Relaxed structures: MgI2 on BiClTe

In the stack, the two sheets are strained by up to about 3% to share a cell.

The stack (Bi7Cl7I14Mg7Te7), relaxed in r2SCAN+rVV10:
42
Lattice="11.1182 0 0 5.5591 9.6286 0 0 0 24.619" pbc="T T F"
Cl 4.761 0.917 6.975
Cl 11.913 2.295 6.976
Cl 7.946 3.667 6.975
Cl 3.971 5.048 6.976
Cl 11.118 6.419 6.976
Cl 7.149 7.794 6.976
Cl 14.292 9.168 6.976
Bi 11.117 0.001 8.618
Bi 7.147 1.376 8.625
Bi 3.177 2.753 8.624
Bi 10.324 4.128 8.625
Bi 6.354 5.5 8.623
Bi 13.499 6.877 8.625
Bi 9.532 8.253 8.623
Te 2.379 0.466 10.4
Te 9.523 1.83 10.409
Te 5.561 3.21 10.418
Te 12.705 4.585 10.418
Te 8.74 5.964 10.412
Te 4.771 7.33 10.4
Te 11.913 8.712 10.417
I 6.666 1.089 14.271
I 10.644 2.467 14.283
I 3.486 3.838 14.272
I 7.449 5.21 14.278
I 11.426 6.589 14.269
I 15.392 7.972 14.296
I 8.257 9.331 14.295
Mg 8.257 2.914 15.947
Mg 0.31 0.163 15.954
Mg 4.289 1.555 15.954
Mg 12.216 4.305 15.951
Mg 5.078 5.661 15.953
Mg 9.038 7.051 15.951
Mg 13.009 8.417 15.96
I 9.045 0.63 17.603
I 1.9 2.005 17.6
I 5.871 3.379 17.604
I 9.838 4.757 17.602
I 13.811 6.13 17.602
I 6.662 7.504 17.604
I 10.636 8.882 17.603
